Relaxed structures from a DFT study of interstitial O near the interface of Si4O5N2 on Si(001)

They can include metastable forms and reference structures, such as a clean host or a free molecule. Learned potentials proposed many of the starting structures, and made any amorphous part.

A periodic cell (H12N44O109Si308, charge -2), relaxed in HSE06:
473
Lattice="11.5491 11.5491 0 -11.5491 11.5491 0 -0.5436 -0.5228 28.8671" pbc="T T T"
O -0.616 18.863 0.116
O -0.631 7.302 0.173
O -8.241 11.326 0.35
O 3.308 11.321 0.349
O -11.155 11.36 0.333
O 0.399 11.354 0.339
Si -1.243 11.419 0.528
Si 10.301 11.419 0.516
Si -2.247 3.842 0.591
O 5.161 6.037 0.618
Si -6.599 11.257 0.626
Si 4.951 11.252 0.628
Si -2.222 15.393 0.565
O 5.152 17.593 0.614
Si 2.203 3.573 0.653
Si 4.582 7.544 0.675
Si -6.97 7.555 0.669
Si 2.208 15.128 0.653
Si -6.355 14.851 0.837
Si 5.192 14.853 0.823
Si -2.075 7.454 1.005
Si 2.282 7.591 1.042
Si -2.049 19.006 0.968
Si 2.281 19.145 1.036
Si -9.7 11.359 1.137
Si 1.853 11.357 1.144
Si -1.974 13.346 1.826
Si 9.567 13.339 1.831
O -5.988 8.085 1.856
O 5.558 8.082 1.863
Si 1.798 5.528 2.041
Si -1.99 9.579 1.982
Si 9.565 9.575 1.967
Si 1.807 17.082 2.041
Si -6.06 13.016 2.137
Si 5.487 13.019 2.13
Si -6.071 16.795 2.057
Si 5.469 16.798 2.051
Si -2.176 5.525 2.24
Si -9.702 13.389 2.238
Si 1.851 13.391 2.237
Si -2.145 17.081 2.212
Si -6.01 9.675 2.298
Si 5.54 9.672 2.302
Si 1.824 9.428 2.401
Si 1.822 20.98 2.395
Si -3.96 13.276 3.267
Si 7.583 13.273 3.269
Si -0.186 1.863 3.421
Si -4.16 5.61 3.433
Si -0.147 5.561 3.437
Si -3.93 9.657 3.403
Si 7.626 9.652 3.395
Si -0.182 13.413 3.42
Si -0.138 17.113 3.436
Si -4.135 17.158 3.415
Si 3.653 5.564 3.52
Si -0.205 9.456 3.531
Si 3.654 17.116 3.523
Si -0.206 21.008 3.526
Si -7.845 13.278 3.637
Si 3.706 13.279 3.636
Si -7.855 9.573 3.75
Si 3.696 9.571 3.756
Si -4.052 7.615 4.718
Si 7.507 7.611 4.709
Si -4.043 15.204 4.737
Si 7.497 15.199 4.744
Si -0.192 7.498 4.823
Si -3.964 11.491 4.826
Si -0.181 11.453 4.792
Si 7.585 11.485 4.822
Si 11.367 11.452 4.792
Si -0.188 19.05 4.821
Si -0.169 3.705 4.869
Si 3.701 7.516 4.886
Si -7.845 15.237 4.925
Si 3.703 15.237 4.925
Si -0.166 15.256 4.867
Si 3.7 19.069 4.885
Si -7.905 11.455 5.061
Si 3.645 11.456 5.061
Si -2.142 7.533 6.144
Si -2.137 19.084 6.142
Si -2.135 3.7 6.169
Si 1.749 3.682 6.243
Si 1.737 7.535 6.194
Si -5.909 7.56 6.195
Si 5.647 7.556 6.189
Si -5.888 11.431 6.229
Si -2.069 11.447 6.198
Si 5.661 11.428 6.228
Si 9.478 11.447 6.198
Si -5.898 15.224 6.219
Si -2.13 15.25 6.169
Si 1.749 15.234 6.244
Si 5.646 15.221 6.226
Si 1.737 19.085 6.196
Si -9.88 11.436 6.261
Si 1.67 11.439 6.262
Si -2.132 5.629 7.545
Si -2.105 9.48 7.514
Si 1.71 9.477 7.539
Si 9.446 9.482 7.514
Si -2.124 17.18 7.543
Si 1.709 21.025 7.543
Si 1.723 1.781 7.62
Si -5.904 5.628 7.559
Si 1.747 5.628 7.582
Si -5.933 9.486 7.56
Si 5.62 9.482 7.556
Si -5.92 13.32 7.601
Si -2.094 13.343 7.579
Si 1.722 13.333 7.622
Si 5.625 13.316 7.603
Si 9.451 13.343 7.58
Si -5.896 17.177 7.557
Si 1.745 17.178 7.586
Si -0.195 5.631 8.926
Si 3.7 5.631 8.916
Si -7.901 9.495 8.877
Si -4.011 9.489 8.914
Si -0.192 9.487 8.905
Si 3.649 9.496 8.871
Si 7.541 9.492 8.914
Si -7.869 13.3 8.926
Si 3.677 13.304 8.928
Si -4.007 17.183 8.948
Si -0.194 17.181 8.934
Si 3.696 17.183 8.922
Si -0.192 21.034 8.909
Si -0.187 1.777 8.964
Si -4.019 5.631 8.95
Si -4.011 13.309 8.952
Si -0.186 13.332 8.969
Si 7.533 13.31 8.954
Si -0.177 -0.164 10.319
Si -4.039 3.688 10.281
Si -0.177 3.697 10.293
Si -7.894 7.596 10.261
Si -4.026 7.58 10.283
Si -0.179 7.587 10.27
Si 3.659 7.595 10.251
Si 7.539 7.584 10.282
Si -7.894 11.377 10.29
Si -4.028 11.385 10.326
Si -0.178 11.387 10.316
Si 3.656 11.38 10.287
Si 7.524 11.388 10.329
Si -7.864 15.226 10.26
Si -4.014 15.238 10.275
Si -0.176 15.248 10.307
Si 3.678 15.229 10.268
Si -0.174 19.136 10.279
Si -2.119 3.646 11.609
Si 1.769 3.654 11.632
Si -2.093 7.605 11.624
Si 1.742 7.556 11.647
Si -5.973 7.656 11.616
Si 5.585 7.661 11.599
Si -5.94 15.237 11.613
Si -2.11 15.199 11.635
Si 1.769 15.213 11.648
Si 5.585 15.244 11.638
Si -2.083 19.157 11.638
Si -9.789 11.37 11.695
Si -5.988 11.376 11.666
Si -2.096 11.393 11.688
Si 1.759 11.377 11.689
Si 5.56 11.392 11.664
Si 9.455 11.387 11.693
Si 1.744 19.108 11.662
Si -2.076 5.613 12.835
Si 5.543 5.694 12.831
Si -6.036 5.7 12.869
Si -2.056 17.171 12.862
Si -2.115 1.767 13.046
Si 1.748 5.585 12.954
Si -5.974 13.311 12.991
Si 5.549 13.315 13.016
Si 1.751 17.141 12.979
Si 1.742 1.752 13.057
Si -9.753 9.453 13.095
Si -5.948 9.509 13.125
Si -2.114 9.488 13.073
Si 1.795 9.454 13.075
Si 5.619 9.519 13.101
Si 9.457 9.488 13.094
Si -2.109 13.305 13.065
Si 1.74 13.302 13.064
Si -4.042 5.766 14.034
Si -4.037 17.323 14.036
Si -0.223 5.434 14.241
Si 3.695 5.667 14.283
Si -0.204 17.006 14.283
Si 3.671 17.241 14.347
Si -0.197 1.703 14.428
Si -0.165 9.409 14.39
Si -4.08 13.246 14.382
Si -0.187 13.262 14.448
Si 7.468 13.271 14.367
Si -7.856 13.36 14.4
Si 3.662 13.369 14.444
Si -0.146 20.961 14.432
Si 3.713 9.449 14.508
Si -4.003 9.605 14.519
Si 7.549 9.621 14.512
Si -7.849 9.438 14.55
Si -4.233 3.853 15.277
Si -4.229 15.391 15.257
Si -0.144 7.354 15.524
Si -4.036 7.523 15.589
Si 7.521 7.54 15.588
Si -0.11 18.912 15.596
Si 3.603 3.8 15.709
Si -0.276 3.608 15.821
Si 3.733 7.458 15.847
Si -11.715 11.329 15.811
Si -0.201 11.302 15.796
Si 3.734 11.436 15.797
Si -7.8 11.46 15.777
Si -0.267 15.167 15.85
Si 3.571 15.366 15.765
Si -7.864 7.468 15.948
Si 7.629 11.539 16.038
Si -3.966 11.501 16.074
H 1.758 1.834 16.712
Si -2.497 3.836 16.745
Si -2.503 15.388 16.732
Si -2.083 7.049 16.777
Si -5.936 15.972 16.764
Si 5.602 15.98 16.786
Si -2.083 18.609 16.786
Si 5.769 6.771 16.932
Si 1.685 6.855 16.892
Si -9.766 11.896 16.935
Si 1.703 4.367 17.037
Si -5.788 6.785 16.957
Si 1.743 11.682 16.998
H 1.721 13.18 17.02
Si 1.677 15.933 17.128
Si 1.641 18.469 17.113
Si -6.022 11.461 17.347
Si 5.579 11.483 17.296
N -2.272 5.399 17.421
N -2.316 16.953 17.392
Si -1.894 11.474 17.464
Si 9.685 11.481 17.473
O -3.274 14.27 17.737
O -3.271 2.73 17.753
O 1.385 7.786 18.216
O -6.297 10.073 18.225
O 5.351 10.08 18.177
O 9.33 10.142 18.289
O -5.526 15.466 18.3
O 6.021 15.465 18.319
N -1.811 7.604 18.409
O -2.082 10.188 18.435
N -5.913 12.868 18.424
N 5.636 12.858 18.417
N -1.813 19.13 18.417
O 1.303 19.417 18.373
O 2.015 3.78 18.537
O -5.243 6.936 18.5
O 6.233 6.918 18.496
O -1.343 12.618 18.528
O -1.345 1.037 18.568
Si -4.667 14.115 18.582
Si 6.882 14.116 18.593
O 1.953 15.158 18.553
Si -1.893 17.505 18.946
Si -1.871 5.984 18.958
Si 1.836 11.419 19.329
Si -9.74 11.597 19.252
Si -2.181 8.909 19.418
Si -2.194 20.485 19.386
O -0.438 5.441 19.474
O 3.421 8.624 19.539
Si 4.43 9.9 19.529
O -0.536 16.799 19.453
Si -7.237 9.928 19.603
N 3.551 11.394 19.586
N -8.024 11.479 19.599
Si 1.817 8.325 19.669
O -8.219 8.665 19.736
N -10.477 10.184 19.708
Si 4.528 12.816 19.782
Si -7.035 12.867 19.789
N 1.02 1.569 19.875
Si -4.42 7.052 19.893
N 1.022 12.909 19.915
Si -4.444 18.589 19.869
Si 1.908 3.06 20.003
N 7.743 8.639 19.954
N -3.768 8.659 20.013
N 1.185 9.927 20.033
Si -0.705 12.791 20.03
Si 1.875 14.456 20.02
Si 1.69 19.876 19.957
Si -0.672 1.219 20.084
N -3.074 5.912 20.146
O -4.158 13.851 20.085
O 7.377 13.851 20.096
N -3.117 17.444 20.118
O 1.621 18.082 20.41
N 3.452 13.99 20.556
N -8.073 14.099 20.556
O 1.355 7.084 20.679
O -1.174 8.969 20.744
Si 0.456 17.049 20.746
O -1.306 20.687 20.692
Si 0.436 5.694 20.821
O -6.161 9.735 20.812
O 5.401 9.691 20.796
O -4.007 11.242 20.818
O 7.542 11.226 20.788
O -1.423 2.433 20.9
H -5.421 6.832 20.94
H 6.111 6.823 20.927
O -0.965 11.459 20.895
O -1.423 13.951 20.902
O 1.325 4.31 20.968
Si 7.015 9.716 21.034
O 10.686 11.477 20.966
O 1.146 15.544 20.999
Si -4.569 9.743 21.06
Si 0.094 21.589 21.142
Si -0.097 10.133 21.165
Si -4.528 12.732 21.223
Si 7.043 12.708 21.221
N -6.202 12.721 21.337
N 5.361 12.673 21.327
O 0.969 20.138 21.411
Si -2.535 5.617 21.748
Si -2.524 17.176 21.705
N -0.8 5.875 22.042
N -0.792 17.392 21.98
H 2.919 11.999 22.099
H -8.682 12.118 22.108
Si 3.873 13.11 22.058
Si -7.689 13.19 22.065
O -2.882 4.121 22.241
O -2.907 15.682 22.202
Si -2.285 2.614 22.266
Si -2.311 14.192 22.256
O -3.589 13.202 22.45
O 7.967 13.19 22.453
O -3.46 6.658 22.584
O -4.244 9.247 22.588
O 7.308 9.242 22.569
O -3.453 18.201 22.568
O 0.557 10.336 22.652
O -10.921 10.681 22.659
Si -4.325 7.804 23.314
Si 7.233 7.799 23.29
O -5.906 7.415 23.382
O 5.641 7.422 23.366
O -1.377 2.378 23.578
O -7.571 13.631 23.641
O 3.955 13.568 23.625
O -1.414 13.967 23.573
H 1.593 16.884 23.617
Si -0.578 17.759 23.65
H 1.277 4.752 23.74
Si -0.588 6.162 23.727
O -0.81 19.34 24.007
O -0.747 7.744 24.096
Si 1.01 10.879 24.14
Si -10.503 10.962 24.156
N 0.859 5.462 24.326
O -8.31 8.078 24.348
O 3.24 8.081 24.347
H -4.463 15.943 24.326
N 0.863 17.066 24.294
H -4.449 4.376 24.364
O -8.986 11.522 24.432
O 2.505 11.49 24.375
O -1.896 5.542 24.473
O -1.857 17.11 24.451
O 0.037 12.077 24.594
Si -6.835 7.515 24.698
Si 4.724 7.509 24.689
O 0.119 0.584 24.814
N -3.719 7.758 24.924
Si -7.927 12.634 24.915
Si 3.583 12.592 24.905
Si -1.059 13.204 24.936
N -3.723 19.303 24.902
Si -1.051 1.66 24.981
N 0.891 9.482 25.121
N 0.892 21.044 25.078
N -4.422 4.959 25.188
N -4.41 16.505 25.162
Si -3.157 6.103 25.32
Si -3.137 17.652 25.281
Si -0.631 20.324 25.279
O -6.926 6.033 25.391
O 4.631 6.027 25.379
Si -0.629 8.756 25.36
O 4.902 11.81 25.43
O -6.587 11.875 25.433
Si -9.355 8.514 25.53
Si 2.208 8.501 25.544
O -1.752 9.906 25.469
O 9.787 9.915 25.455
O -2.319 12.462 25.637
O 9.209 12.473 25.639
N -6.169 8.627 25.834
N 5.382 8.619 25.829
Si 1.354 17.125 25.942
O -0.616 2.832 26.003
Si 1.353 5.557 25.975
Si -4.49 8.84 26.041
Si 7.066 8.836 26.02
N 7.272 10.559 26.034
O -0.517 14.302 25.978
N -4.267 10.56 26.051
O -8.47 13.544 26.141
O 3.053 13.522 26.12
Si -5.797 5.155 26.179
O 1.815 7.083 26.224
Si -5.778 16.702 26.166
O 1.854 18.636 26.244
Si -2.637 11.012 26.272
Si 8.906 11.014 26.258
O 2.494 4.498 26.414
O 2.483 16.04 26.387
O -8.591 9.39 26.648
O -0.635 19.453 26.649
O -0.64 7.927 26.743
O 2.967 9.371 26.662
Si -5.605 11.487 26.669
Si 5.926 11.465 26.654
N -6.423 15.243 26.815
N 5.109 15.235 26.803
N -2.664 6.181 26.946
N -2.665 17.722 26.914
N 0.015 5.271 27.027
Si -8.121 14.868 27.022
Si 3.408 14.86 27
N 0.004 16.804 26.967
Si -7.104 9.117 27.173
Si 4.461 9.097 27.18
O 6.462 12.846 27.31
O -5.048 12.852 27.348
Si -0.388 15.169 27.325
Si -0.404 3.637 27.368
O -5.237 6.033 27.438
Si -1.078 6.527 27.436
O -5.231 17.585 27.424
Si -1.075 18.076 27.375
O 7.466 8.388 27.537
O -4.093 8.389 27.557
Si -3.908 6.809 27.947
N 5.098 10.537 27.89
N -6.455 10.553 27.886
O -2.317 11.004 27.867
O 9.217 11.003 27.86
Si -5.462 14.313 27.948
Si 6.08 14.305 27.93
Si -3.896 18.356 27.92
O 0.723 2.85 28.208
O -7.176 7.923 28.248
O 4.378 7.901 28.247
O 0.719 14.414 28.217
O -1.664 15.137 28.288
O -1.637 3.639 28.383
O -4.102 3.414 28.488
O -4.116 14.996 28.524
H 1.222 18.851 28.546
H 1.221 7.305 28.553
N -8.352 14.564 28.739
N 3.194 14.556 28.722
